Relaxed surfaces of LiNaSb2Ca4O2 (P-4m2)

Miller indices refer to the conventional cell with roughly a = 4.6 Å, c = 10.3 Å. A slab's termination, or an adsorbate's site, needn't be the most stable one. Unless it was free, the lattice is the bulk crystal's, which may come from another functional.

A (001) slab (4 Ca, 1 Li, 1 Na, 2 O and 2 Sb atoms), relaxed in r2SCAN+rVV10 with the first 4 atoms held:
10
Lattice="4.5489 0 0 0 4.5489 0 0 0 23.3522" pbc="T T F"
Ca 0 2.274 10.89
Sb 2.274 0 11.319
Li 0 0 13.366
Na 2.274 2.274 13.366
O 2.274 0 7.641
Ca 0 0 8.147
Ca 2.274 2.274 8.181
O 0 2.274 8.66
Sb 0 2.274 15.386
Ca 2.274 0 15.93

A (102) slab (12 Ca, 3 Li, 3 Na, 6 O and 6 Sb atoms), relaxed in r2SCAN+rVV10 with the first 10 atoms held:
30
Lattice="4.5489 0 0 0 13.9051 0 0 0 23.8201" pbc="T T F"
Ca 0 11.313 10.95
Ca 0 1 11.05
Li 0 7.953 11.05
O 2.274 1.452 11.441
Sb 0 4.916 11.43
Sb 2.274 9.501 12.39
O 0 12.965 12.379
Na 2.274 6.464 12.77
Ca 2.274 13.417 12.77
Ca 2.274 3.104 12.87
Li 0 10.625 7.539
Ca 0 0.284 7.617
Ca 0 4.337 7.917
Sb 0 7.918 8.142
O 2.274 4.349 8.155
O 0 2.055 8.816
Sb 2.274 12.558 8.809
Na 2.274 9.468 9.194
Ca 2.274 2.551 9.402
Ca 2.274 6.159 9.426
Ca 0 8.237 14.434
Ca 0 11.854 14.416
Li 0 5.064 14.846
Sb 0 1.854 14.97
O 2.274 12.337 14.987
O 0 10.063 15.67
Sb 2.274 6.506 15.757
Ca 2.274 10.065 15.926
Ca 2.274 0.2 16.176
Na 2.274 3.709 16.645

A (111) slab (16 Ca, 4 Li, 4 Na, 8 O and 8 Sb atoms), relaxed in r2SCAN+rVV10 with the first 14 atoms held:
40
Lattice="6.4331 0 0 3.2166 10.9967 0 0 0 27.3236" pbc="T T F"
O 4.825 2.104 11.949
Na 3.217 8.174 12.124
Li 6.433 8.174 12.124
O 1.608 3.248 12.299
Ca 1.608 5.336 12.937
Sb 4.825 5.746 13.063
Ca 3.217 2.205 13.662
Ca 6.433 2.205 13.662
Sb 8.041 9.662 14.261
Ca 4.825 10.072 14.386
O 1.608 1.163 15.025
Li 3.217 7.233 15.2
Na 6.433 7.233 15.2
O 4.825 2.307 15.375
Ca 6.045 3.533 7.769
Sb 4.884 0.604 7.973
Ca 1.648 0.889 8.33
Na 6.636 8.986 8.406
O 1.308 2.88 8.988
Li 2.992 9.239 9.11
O 4.886 4.275 9.391
Sb 8.024 6.775 9.902
Ca 4.806 6.313 9.983
Ca 3.129 3.231 10.348
Ca 6.368 3.252 10.761
Sb 4.872 10.349 11.032
Ca 4.794 0.045 11.223
Ca 4.799 4.36 16.109
Sb 1.685 5.071 16.257
Ca 3.38 0.973 16.499
Ca 6.645 1.336 17.013
Ca 8.242 9.105 17.352
Sb 4.973 8.672 17.451
O 4.95 0.16 17.915
Li 6.34 6.193 18.166
O 2.138 1.595 18.301
Ca 1.843 3.595 18.951
Na 3.644 6.516 19.088
Sb 5.108 3.858 19.361
Ca 3.844 0.981 19.527

A (112) slab (16 Ca, 4 Li, 4 Na, 8 O and 8 Sb atoms), relaxed in r2SCAN+rVV10:
40
Lattice="6.4331 0 0 0 12.3274 0 0 0 25.371" pbc="T T F"
Na 4.008 9.029 7.03
O 1.869 3.827 7.892
Sb 4.877 11.763 8.192
Ca 3.363 2.42 8.492
Ca 1.82 5.811 8.503
Sb 4.89 6.599 8.73
Ca 1.643 11.764 8.655
Ca 0.239 2.945 8.924
Li 6.239 9.086 8.875
O 1.648 1.352 9.688
O 4.786 2.526 10.297
Sb 1.37 9.882 11.071
Ca 4.473 10.268 11.145
Ca 6.262 0.934 11.247
Li 3.084 7.361 11.188
Na 6.344 7.28 11.292
Ca 4.716 4.433 11.352
Ca 3.074 1.384 11.507
Sb 1.497 4.733 11.639
O 4.589 12.098 12.357
O 1.372 0.807 13.014
Sb 4.714 8.172 13.732
Ca 6.291 11.521 13.864
Ca 1.5 8.472 14.019
Na 3.127 5.624 14.079
Ca 3.045 11.971 14.124
Ca 1.257 2.636 14.226
Li 6.301 5.544 14.183
Sb 4.587 3.023 14.3
O 1.57 10.379 15.074
O 4.865 11.553 15.683
Ca 3.456 9.959 16.447
Li 3.022 3.819 16.496
Sb 1.673 6.305 16.641
Ca 4.859 1.141 16.716
Ca 5.037 7.094 16.868
Ca 0.147 10.485 16.879
Sb 1.66 1.142 17.179
O 5.085 9.078 17.479
Na 0.791 3.875 18.341
